Relaxed structures: P4/nmm LaOCl(001) on Cmce LaOS(201)

3 cells of LaOCl(001) on 1 of LaOS(201), with [110] along [010]; the film is strained by +2.2% and +1.9% in the plane and −2.2% along its normal. The learned potential PET-MAD placed the film on the substrate, for up to three pairs of terminations. DFT then relaxed up to 6 Å on each side of the interface, with the rest of the substrate held and the rest of the film rigid, and the same atoms of each slab alone.

The interface (18 Cl, 36 La, 36 O and 18 S atoms), relaxed in r2SCAN+rVV10:
108
Lattice="5.9275 0 0 -2.9637 8.8638 0 0 0 53.76" pbc="T T F"
S 4.667 0.843 7.057
O 1.775 4.88 7.154
La 0.291 3.347 7.554
S 0.141 0.544 8.582
La 2.875 5.381 8.939
O 4.566 3.624 9.177
O 1.632 3.463 9.441
La 3.195 1.593 9.607
S 0.786 7.49 9.819
S -0.757 6.521 10.892
La 0.094 3.405 11.218
O 1.579 1.47 11.449
O 4.525 1.611 11.537
La 2.972 8.54 11.805
S 2.227 5.52 12.021
S 3.703 4.492 13.13
La 2.964 1.43 13.365
O -1.514 8.43 13.681
O 1.45 8.43 13.681
La 0 6.566 13.997
S 0.739 3.503 14.232
S -0.739 2.513 15.334
La 2.964 8.315 15.568
O -1.45 6.451 15.884
O 1.514 6.451 15.884
La 2.964 4.587 16.201
S 2.224 1.524 16.435
S 3.703 0.535 17.537
La 0 6.336 17.771
O 1.45 4.472 18.087
O 4.413 4.472 18.087
La 0 2.608 18.404
S -2.224 8.409 18.638
S 2.224 7.42 19.74
La 2.964 4.357 19.975
O 1.514 2.494 20.291
O 4.478 2.494 20.291
La 2.964 0.629 20.607
S -0.739 6.431 20.841
S 0.695 5.419 21.991
La 0.022 2.386 22.198
O 1.459 0.51 22.479
O 4.406 0.489 22.501
La 2.944 7.479 22.73
S 3.748 4.416 23.125
S 2.163 3.496 24.164
La 2.963 0.464 24.354
O -1.436 7.409 24.569
O 1.52 7.276 24.709
La -0.104 5.481 25.138
S -0.549 2.272 25.307
La 3.088 7.508 26.353
S 0.908 1.433 26.565
O -1.394 5.922 26.987
Cl 0.244 8.535 27.355
Cl 1.595 5.391 27.851
Cl 4.605 2.916 28.422
La -1.106 5.775 29.348
La 1.795 2.907 29.5
La 4.759 0.077 29.657
O 3.337 7.362 30.487
O 0.346 7.348 30.624
O 0.379 1.443 30.724
O 0.363 4.39 30.687
O 3.262 4.417 30.693
O 3.24 1.415 30.755
La 4.768 2.984 31.847
La 1.831 5.878 31.8
La -1.15 8.766 31.865
Cl 1.823 2.919 33.149
Cl -1.141 5.873 33.149
Cl 1.823 8.828 33.149
Cl 4.788 2.921 34.926
Cl 1.824 5.876 34.926
Cl -1.14 8.83 34.926
La 1.821 2.922 36.237
La -1.142 5.876 36.237
La 1.821 8.831 36.237
O 0.338 1.444 37.407
O 3.303 1.444 37.408
O 0.339 4.398 37.408
O 3.302 4.399 37.407
O 0.338 7.353 37.407
O 3.303 7.353 37.408
La 4.786 2.923 38.578
La 1.822 5.878 38.578
La -1.142 8.832 38.578
Cl 1.823 2.919 39.889
Cl -1.141 5.873 39.889
Cl 1.823 8.828 39.889
Cl 4.788 2.921 41.666
Cl 1.824 5.876 41.666
Cl -1.14 8.83 41.666
La 1.823 2.923 43.002
La -1.14 5.877 43.002
La 1.823 8.832 43.002
O 0.343 1.445 44.163
O 3.308 1.443 44.166
O 0.344 4.398 44.166
O 3.307 4.4 44.163
O 0.343 7.354 44.163
O 3.308 7.353 44.166
La 4.79 2.925 45.334
La 1.826 5.88 45.334
La -1.138 8.835 45.334
Cl 1.823 2.916 46.722
Cl -1.141 5.87 46.722
Cl 1.823 8.825 46.722

The strained slab of P4/nmm LaOCl(001) alone (18 Cl, 18 La and 18 O atoms), relaxed in r2SCAN+rVV10:
54
Lattice="5.9275 0 0 -2.9637 8.8638 0 0 0 32" pbc="T T F"
Cl 4.795 2.912 6.711
Cl 1.831 5.866 6.711
Cl -1.131 8.818 6.711
La 1.832 2.917 8.084
La -1.131 5.872 8.084
La 1.832 8.825 8.084
O 0.35 1.437 9.255
O 3.314 1.437 9.255
O 0.35 4.392 9.256
O 3.313 4.391 9.255
O 0.35 7.346 9.256
O 3.314 7.346 9.256
La 4.796 2.916 10.426
La 1.832 5.87 10.427
La -1.132 8.825 10.426
Cl 1.832 2.913 11.744
Cl -1.132 5.868 11.744
Cl 1.832 8.822 11.744
Cl 4.796 2.916 13.52
Cl 1.833 5.87 13.52
Cl -1.131 8.825 13.52
La 1.83 2.916 14.831
La -1.134 5.871 14.831
La 1.83 8.825 14.831
O 0.347 1.438 16.002
O 3.311 1.438 16.002
O 0.347 4.393 16.002
O 3.31 4.393 16.002
O 0.347 7.348 16.002
O 3.311 7.347 16.002
La 4.794 2.917 17.172
La 1.831 5.872 17.172
La -1.133 8.826 17.172
Cl 1.832 2.913 18.484
Cl -1.132 5.868 18.484
Cl 1.832 8.822 18.484
Cl 4.796 2.916 20.261
Cl 1.833 5.87 20.261
Cl -1.131 8.825 20.261
La 1.832 2.917 21.596
La -1.132 5.872 21.596
La 1.832 8.826 21.596
O 0.352 1.44 22.758
O 3.316 1.438 22.761
O 0.352 4.392 22.761
O 3.315 4.394 22.758
O 0.351 7.349 22.758
O 3.316 7.347 22.761
La 4.798 2.92 23.929
La 1.834 5.874 23.929
La -1.13 8.829 23.929
Cl 1.831 2.91 25.316
Cl -1.133 5.865 25.316
Cl 1.831 8.819 25.316
